Relaxed structures: P42/mnm RuO2(100) on I41/amd MoB(001)

2 cells of RuO2(100) on 3 of MoB(001), with [001] along [010]; the film is strained by +4.6% and +0.1% in the plane and −4.5% along its normal. The learned potential PET-MAD placed the film on the substrate, for up to three pairs of terminations. DFT then relaxed up to 6 Å on each side of the interface, with the rest of the substrate held and the rest of the film rigid, and the same atoms of each slab alone.

The interface (18 B, 18 Mo, 24 O and 12 Ru atoms), relaxed in r2SCAN+rVV10:
72
Lattice="3.115 0 0 0 9.3451 0 0 0 38.4" pbc="T T F"
B 1.558 0.004 6.792
B 1.558 3.119 6.792
B 1.558 6.234 6.792
Mo 3.115 1.559 7.121
Mo 3.115 4.674 7.121
Mo 3.115 7.789 7.121
Mo 1.557 0 9.022
Mo 1.557 3.115 9.022
Mo 1.557 6.23 9.022
B 3.113 1.557 9.653
B 3.113 4.672 9.653
B 3.113 7.787 9.653
B 1.556 1.558 10.725
B 1.556 4.673 10.725
B 1.556 7.788 10.725
Mo 3.114 0.002 11.425
Mo 3.114 3.117 11.425
Mo 3.114 6.232 11.425
Mo 1.558 1.569 13.224
Mo 1.557 4.652 13.21
Mo 1.554 7.807 13.198
B 3.104 0.011 13.931
B 0.003 6.229 13.887
B 0.002 3.113 13.95
B 3.11 7.79 14.924
B 3.111 1.557 14.969
B 0.007 4.68 14.959
Mo 1.56 6.242 15.613
Mo 1.568 3.129 15.677
Mo 1.526 9.328 15.68
Mo 0.135 1.532 17.419
Mo 3.044 4.753 17.419
Mo 3.033 7.776 17.405
B 1.438 6.243 17.928
B 1.585 3.104 18.047
B 1.627 0.11 18.279
O 2.241 3.604 19.183
O 2.061 8.505 19.2
Ru 0.56 7.18 19.896
Ru 0.662 2.401 20.025
O 2.139 6.199 20.646
O 2.21 1.489 20.773
O 0.556 3.916 21.234
O 0.619 8.518 21.307
Ru 2.123 4.808 22.049
Ru 2.177 0.071 22.131
O 0.568 5.683 22.939
O 0.612 0.975 22.985
O 2.143 3.334 23.319
O 2.15 7.972 23.375
Ru 0.59 2.475 24.215
Ru 0.587 7.126 24.24
O 2.147 1.629 25.136
O 2.147 6.301 25.136
O 0.59 3.971 25.441
O 0.59 8.643 25.441
Ru 2.147 0.111 26.358
Ru 2.147 4.783 26.358
O 0.59 0.95 27.254
O 0.59 5.623 27.254
O 2.149 3.286 27.606
O 2.149 7.958 27.606
Ru 0.592 2.441 28.5
Ru 0.592 7.114 28.5
O 2.149 1.611 29.419
O 2.149 6.283 29.419
O 0.59 3.892 29.796
O 0.59 8.565 29.796
Ru 2.147 0.192 30.655
Ru 2.147 4.864 30.655
O 0.588 0.708 31.612
O 0.588 5.381 31.612

The strained slab of P42/mnm RuO2(100) alone (24 O and 12 Ru atoms), relaxed in r2SCAN+rVV10:
36
Lattice="3.115 0 0 0 9.3451 0 0 0 25.92" pbc="T T F"
O 2.168 3.09 6.644
O 2.168 7.762 6.644
Ru 0.611 2.585 7.605
Ru 0.611 7.258 7.605
O 2.168 1.591 8.453
O 2.168 6.264 8.453
O 0.611 3.998 8.855
O 0.611 8.67 8.855
Ru 2.169 0.17 9.756
Ru 2.169 4.842 9.756
O 0.611 1.032 10.645
O 0.611 5.704 10.645
O 2.169 3.368 11.005
O 2.169 8.041 11.005
Ru 0.611 2.522 11.903
Ru 0.611 7.195 11.903
O 2.169 1.684 12.805
O 2.169 6.357 12.805
O 0.612 4.026 13.11
O 0.612 8.698 13.11
Ru 2.169 0.166 14.027
Ru 2.169 4.838 14.027
O 0.613 1.005 14.923
O 0.613 5.678 14.923
O 2.171 3.341 15.275
O 2.171 8.014 15.275
Ru 0.614 2.497 16.17
Ru 0.614 7.169 16.17
O 2.171 1.666 17.089
O 2.171 6.339 17.089
O 0.612 3.947 17.465
O 0.612 8.62 17.465
Ru 2.17 0.247 18.324
Ru 2.17 4.92 18.324
O 0.61 0.764 19.282
O 0.61 5.436 19.282
